Relaxed structures: Pm-3m NdCd(110) on P42/mmc PtS(101)

6 cells of NdCd(110) on 5 of PtS(101), with [001] along [1-1-1]; the film is strained by +2.7% and −3.9% in the plane and −0.4% along its normal. The learned potential PET-MAD placed the film on the substrate, for up to three pairs of terminations. DFT then relaxed up to 6 Å on each side of the interface, with the rest of the substrate held and the rest of the film rigid, and the same atoms of each slab alone.

The interface (30 Cd, 30 Nd, 80 Pt and 80 S atoms), relaxed in r2SCAN+rVV10:
220
Lattice="3.4764 7.0396 0 -13.9058 7.0396 0 0 0 50.4" pbc="T T F"
S -3.477 3.448 7.277
S 0 3.448 7.277
S -10.43 10.487 7.277
S -6.953 10.487 7.277
S -3.477 10.487 7.277
Pt -1.739 2.14 8.069
Pt -10.427 5.553 8.085
Pt -6.95 5.553 8.085
Pt -3.474 5.553 8.085
Pt 0.003 5.553 8.085
Pt -12.168 9.18 8.069
Pt -8.692 9.18 8.069
Pt -5.215 9.18 8.069
Pt -1.739 9.18 8.069
Pt -10.427 12.593 8.085
S 0.001 0.762 8.733
S -10.429 7.801 8.733
S -6.952 7.801 8.733
S -3.476 7.801 8.733
S 0.001 7.801 8.733
S -6.951 5.122 10.288
S -3.475 5.122 10.288
S 0.002 5.122 10.288
S -10.428 12.161 10.288
S -6.951 12.161 10.288
Pt 0 0.27 11.007
Pt -5.213 3.781 11.002
Pt -1.736 3.781 11.002
Pt 1.74 3.781 11.002
Pt -10.429 7.31 11.007
Pt -6.953 7.31 11.007
Pt -3.476 7.31 11.007
Pt 0 7.31 11.007
Pt -8.689 10.821 11.002
Pt -5.213 10.821 11.002
S -3.475 2.452 11.764
S 0.002 2.452 11.764
S -10.428 9.491 11.764
S -6.951 9.491 11.764
S -3.475 9.491 11.764
S -10.429 6.826 13.269
S -6.953 6.826 13.269
S -3.476 6.826 13.269
S 0 6.826 13.269
S -10.429 13.865 13.269
Pt -3.476 1.975 14.025
Pt 0 1.975 14.025
Pt -8.691 5.495 14.025
Pt -5.215 5.495 14.025
Pt -1.738 5.495 14.025
Pt 1.738 5.495 14.025
Pt -10.429 9.015 14.025
Pt -6.953 9.015 14.025
Pt -3.476 9.015 14.025
Pt -8.691 12.535 14.025
S -6.953 4.164 14.781
S -3.476 4.164 14.781
S 0 4.164 14.781
S -10.429 11.204 14.781
S -6.953 11.204 14.781
S 0 1.503 16.292
S -10.429 8.543 16.292
S -6.953 8.543 16.292
S -3.476 8.543 16.292
S 0 8.543 16.292
Pt -6.953 3.692 17.048
Pt -3.476 3.692 17.048
Pt 0 3.692 17.048
Pt -12.168 7.212 17.048
Pt -8.691 7.212 17.048
Pt -5.215 7.212 17.048
Pt -1.738 7.212 17.048
Pt 1.738 7.212 17.048
Pt -10.429 10.732 17.048
Pt -6.953 10.732 17.048
S -10.429 5.881 17.804
S -6.953 5.881 17.804
S -3.476 5.881 17.804
S 0 5.881 17.804
S -10.429 12.921 17.804
S -3.476 3.22 19.315
S 0 3.22 19.315
S -10.429 10.259 19.315
S -6.953 10.259 19.315
S -3.476 10.259 19.315
Pt -1.738 1.889 20.071
Pt -10.429 5.409 20.071
Pt -6.953 5.409 20.071
Pt -3.476 5.409 20.071
Pt 0 5.409 20.071
Pt -12.168 8.929 20.071
Pt -8.691 8.929 20.071
Pt -5.215 8.929 20.071
Pt -1.738 8.929 20.071
Pt -10.429 12.448 20.071
S 0 0.558 20.827
S -10.429 7.598 20.827
S -6.953 7.598 20.827
S -3.476 7.598 20.827
S 0 7.598 20.827
S -6.953 4.937 22.338
S -3.476 4.937 22.338
S 0 4.937 22.338
S -10.429 11.976 22.338
S -6.953 11.976 22.338
Pt 0 0.086 23.094
Pt -5.215 3.606 23.094
Pt -1.738 3.606 23.094
Pt 1.738 3.606 23.094
Pt -10.429 7.126 23.094
Pt -6.953 7.126 23.094
Pt -3.476 7.126 23.094
Pt 0 7.126 23.094
Pt -8.691 10.645 23.094
Pt -5.215 10.646 23.094
S -3.476 2.275 23.85
S 0 2.275 23.85
S -10.429 9.315 23.85
S -6.953 9.315 23.85
S -3.476 9.315 23.85
S -10.432 6.638 25.341
S -6.957 6.637 25.348
S -10.443 13.672 25.348
S -3.475 6.649 25.35
S 0.025 6.633 25.353
Pt -3.433 1.787 26.111
Pt -0.028 1.783 26.122
Pt -8.695 5.292 26.063
Pt -5.216 5.304 26.088
Pt -1.728 5.301 26.06
Pt 1.745 5.275 26.088
Pt -10.413 8.823 26.119
Pt -6.977 8.84 26.094
Pt -3.478 8.848 26.122
Pt -8.697 12.335 26.064
S -3.46 3.974 26.819
S -6.965 11.021 26.841
S -6.96 3.99 26.886
S -0.006 3.973 26.886
S -10.411 11.007 26.879
S -10.427 8.234 28.349
S -6.984 8.29 28.326
S -0.009 1.2 28.364
S -3.532 8.31 28.357
S 0.156 8.326 28.388
Pt -12.172 6.816 28.929
Pt -5.25 6.851 28.877
Pt -8.706 6.823 29.004
Pt 1.771 6.801 29.037
Pt -1.713 6.988 29.036
Pt -3.051 3.496 29.207
Pt -0.074 3.279 29.335
Pt -6.978 10.41 29.314
Pt -10.303 10.259 29.389
Pt -3.72 10.352 29.374
S -3.493 5.64 29.702
S -6.923 5.531 29.848
S -10.481 5.556 29.843
S -10.396 12.48 29.832
S -0.021 5.526 29.917
Nd -1.424 9.472 30.928
Nd -7.054 8.212 31.27
Cd -1.659 2.719 31.603
Nd 1.793 3.91 31.586
Nd -13.418 7.484 31.598
Nd -8.779 4.7 31.752
Cd -8.634 10.99 31.835
Cd -10.224 8.216 31.88
Nd -2.199 5.804 31.979
Cd -4.118 8.724 32.144
Cd 0.779 7.024 32.179
Cd -5.498 5.549 32.349
Cd -1.455 8.106 34.23
Cd -3.552 4.073 34.345
Cd -7.833 6.837 34.307
Cd -6.338 9.879 34.284
Cd -10.889 12.629 34.31
Nd -11.095 6.01 34.44
Nd -1.782 1.509 34.544
Cd -12.545 8.998 34.464
Nd -9.48 9.686 34.538
Nd -6.708 3.756 34.646
Nd -0.215 4.881 34.629
Nd -4.577 7.202 34.701
Nd -4.206 2.556 37.236
Cd -1.019 3.142 37.236
Nd -8.841 4.902 37.236
Cd -5.654 5.489 37.236
Nd -2.468 6.076 37.236
Cd 0.719 6.662 37.236
Nd -13.476 7.249 37.236
Cd -10.29 7.835 37.236
Nd -7.103 8.422 37.236
Cd -3.916 9.009 37.236
Nd -11.738 10.769 37.236
Cd -8.551 11.355 37.236
Nd -1.883 1.373 39.894
Nd -6.519 3.72 39.894
Nd -0.145 4.893 39.894
Nd -11.154 6.066 39.894
Nd -4.781 7.24 39.894
Nd -9.416 9.586 39.894
Cd -3.331 4.314 40.323
Cd -7.966 6.66 40.323
Cd -1.593 7.834 40.323
Cd -12.601 9.007 40.323
Cd -6.228 10.18 40.323
Cd -10.863 12.527 40.323
Cd -1.006 3.136 42.542
Cd -5.641 5.482 42.542
Cd 0.732 6.656 42.542
Cd -10.276 7.829 42.542
Cd -3.903 9.002 42.542
Cd -8.538 11.349 42.542
Nd -4.193 2.548 42.977
Nd -8.828 4.895 42.977
Nd -2.455 6.068 42.977
Nd -13.463 7.241 42.977
Nd -7.09 8.415 42.977
Nd -11.725 10.761 42.977

The strained slab of Pm-3m NdCd(110) alone (30 Cd and 30 Nd atoms), relaxed in r2SCAN+rVV10:
60
Lattice="3.4764 7.0396 0 -13.9058 7.0396 0 0 0 25.6" pbc="T T F"
Nd -4.25 2.636 7.511
Nd -8.906 4.998 7.479
Nd -2.534 6.173 7.506
Nd -13.537 7.341 7.493
Nd -7.157 8.51 7.504
Nd -11.788 10.854 7.47
Cd -1.068 3.249 7.596
Cd -5.719 5.562 7.591
Cd 0.656 6.733 7.591
Cd -10.348 7.927 7.597
Cd -3.967 9.116 7.587
Cd -8.61 11.444 7.604
Cd -3.397 4.412 10.108
Cd -8.04 6.746 10.092
Cd -1.664 7.923 10.113
Cd -12.665 9.107 10.081
Cd -6.297 10.285 10.09
Cd -10.929 12.61 10.079
Nd -1.946 1.472 10.172
Nd -6.582 3.818 10.186
Nd -0.209 4.995 10.19
Nd -11.229 6.175 10.18
Nd -4.856 7.347 10.169
Nd -9.473 9.68 10.182
Nd -4.266 2.647 12.842
Cd -1.079 3.233 12.842
Nd -8.901 4.993 12.842
Cd -5.715 5.58 12.842
Nd -2.528 6.167 12.842
Cd 0.659 6.753 12.842
Nd -13.537 7.34 12.842
Cd -10.35 7.926 12.842
Nd -7.163 8.513 12.842
Cd -3.976 9.1 12.842
Nd -11.798 10.86 12.842
Cd -8.612 11.446 12.842
Nd -1.944 1.464 15.5
Nd -6.579 3.811 15.5
Nd -0.206 4.984 15.5
Nd -11.214 6.157 15.5
Nd -4.841 7.331 15.5
Nd -9.476 9.677 15.5
Cd -3.391 4.405 15.929
Cd -8.027 6.752 15.929
Cd -1.653 7.925 15.929
Cd -12.662 9.098 15.929
Cd -6.288 10.271 15.929
Cd -10.923 12.618 15.929
Cd -1.066 3.227 18.148
Cd -5.701 5.573 18.148
Cd 0.672 6.747 18.148
Cd -10.337 7.92 18.148
Cd -3.963 9.093 18.148
Cd -8.598 11.44 18.148
Nd -4.253 2.639 18.584
Nd -8.889 4.986 18.584
Nd -2.515 6.159 18.584
Nd -13.524 7.332 18.584
Nd -7.15 8.505 18.584
Nd -11.786 10.852 18.584
